Relaxed structures: I4/mmm In(110) on Pm-3m YMg(100)

5 cells of In(110) on 4 of YMg(100), with [1-13] along [010]; the film is strained by +2.8% and +1.9% in the plane and −3.8% along its normal. The learned potential PET-MAD placed the film on the substrate, for up to three pairs of terminations. DFT then relaxed up to 6 Å on each side of the interface, with the rest of the substrate held and the rest of the film rigid, and the same atoms of each slab alone.

The interface (In25Mg16Y16), relaxed in r2SCAN+rVV10:
57
Lattice="7.6049 0 0 0 7.6049 0 0 0 38.4" pbc="T T F"
Mg 1.901 1.901 7.015
Mg 5.703 1.901 7.015
Mg 1.901 5.703 7.015
Mg 5.703 5.703 7.015
Y 3.8 0 8.958
Y 7.603 0 8.958
Y 3.8 3.802 8.958
Y 7.603 3.802 8.958
Mg 1.903 1.901 10.869
Mg 5.705 1.901 10.869
Mg 1.903 5.703 10.869
Mg 5.705 5.703 10.869
Y 0 0 12.743
Y 3.803 0 12.743
Y 0 3.803 12.743
Y 3.803 3.803 12.743
Mg 1.901 1.901 14.644
Mg 5.704 1.901 14.644
Mg 1.901 5.704 14.644
Mg 5.704 5.704 14.644
Y 3.801 3.804 16.468
Y 0.004 3.801 16.578
Y 0.002 7.604 16.552
Y 3.804 7.603 16.589
Mg 2.022 2.085 18.503
Mg 5.588 2.09 18.498
Mg 2.017 5.517 18.51
Mg 5.592 5.513 18.5
Y 7.599 0.005 19.935
Y 3.814 7.602 20.268
Y 0.001 3.796 20.542
Y 3.809 3.799 20.907
In 1.696 1.528 21.989
In 5.926 1.527 22.026
In 1.685 6.071 21.994
In 5.929 6.066 22.001
In 1.887 3.786 23.941
In 5.726 3.808 23.968
In 3.795 1.519 24.737
In 3.796 6.104 24.669
In 0.043 6.016 25.035
In 7.588 1.587 25.088
In 1.644 0.799 27.663
In 4.686 2.32 27.663
In 0.123 3.841 27.663
In 3.165 5.362 27.663
In 6.207 6.883 27.663
In 3.927 0.033 29.908
In 6.968 1.554 29.908
In 2.406 3.075 29.908
In 5.447 4.596 29.908
In 0.885 6.117 29.908
In 1.645 0.798 32.155
In 4.687 2.319 32.155
In 0.124 3.84 32.155
In 3.166 5.361 32.155
In 6.208 6.882 32.155

The strained slab of I4/mmm In(110) alone (In25), relaxed in r2SCAN+rVV10:
25
Lattice="7.6049 0 0 0 7.6049 0 0 0 22.4" pbc="T T F"
In 1.675 0.805 6.505
In 4.709 2.327 6.507
In 0.149 3.855 6.5
In 3.184 5.373 6.505
In 6.221 6.893 6.505
In 3.945 0.046 8.9
In 6.992 1.569 8.881
In 2.423 3.09 8.889
In 5.468 4.609 8.887
In 0.898 6.132 8.888
In 1.658 0.81 11.216
In 4.7 2.331 11.216
In 0.137 3.852 11.216
In 3.179 5.373 11.216
In 6.221 6.894 11.216
In 3.941 0.044 13.461
In 6.983 1.565 13.461
In 2.42 3.086 13.461
In 5.462 4.607 13.461
In 0.899 6.128 13.461
In 1.66 0.808 15.708
In 4.702 2.329 15.708
In 0.139 3.85 15.708
In 3.181 5.371 15.708
In 6.223 6.892 15.708

The interface (In25Mg16Y16), relaxed in r2SCAN+rVV10:
57
Lattice="7.6049 0 0 0 7.6049 0 0 0 38.4" pbc="T T F"
Y 3.8 0.002 7.197
Y 7.602 0.002 7.197
Y 3.8 3.804 7.197
Y 7.602 3.804 7.197
Mg 1.901 1.904 9.024
Mg 5.703 1.904 9.024
Mg 1.901 5.707 9.024
Mg 5.703 5.707 9.024
Y 3.798 0.003 10.921
Y 7.601 0.003 10.921
Y 3.798 3.805 10.921
Y 7.601 3.805 10.921
Mg 1.901 1.901 12.813
Mg 5.704 1.901 12.813
Mg 1.901 5.704 12.813
Mg 5.704 5.704 12.813
Y 0 0 14.714
Y 3.803 0 14.714
Y 0 3.803 14.714
Y 3.803 3.803 14.714
Mg 1.866 1.868 16.575
Mg 5.744 1.936 16.587
Mg 1.941 5.743 16.591
Mg 5.668 5.671 16.593
Y 3.833 0.059 18.447
Y 3.749 3.737 18.419
Y 7.56 7.566 18.432
Y 0.084 3.862 18.453
Mg 5.51 5.497 20.344
Mg 1.682 1.704 20.413
Mg 5.944 2.111 20.389
Mg 2.088 5.89 20.385
In 3.626 3.558 21.646
In 7.338 7.342 21.692
In 4.068 0.231 21.796
In 0.219 4.066 21.914
In 5.26 5.381 23.669
In 1.107 1.38 23.877
In 5.847 2.322 23.898
In 2.562 3.884 24.43
In 0.431 6.063 24.512
In 3.785 0.161 24.816
In 1.461 0.982 26.883
In 4.503 2.503 26.883
In 7.545 4.024 26.883
In 2.982 5.545 26.883
In 6.024 7.066 26.883
In 3.744 0.216 29.128
In 6.785 1.737 29.128
In 2.223 3.258 29.128
In 5.265 4.779 29.128
In 0.702 6.3 29.128
In 1.462 0.981 31.375
In 4.504 2.502 31.375
In 7.546 4.023 31.375
In 2.983 5.544 31.375
In 6.025 7.065 31.375
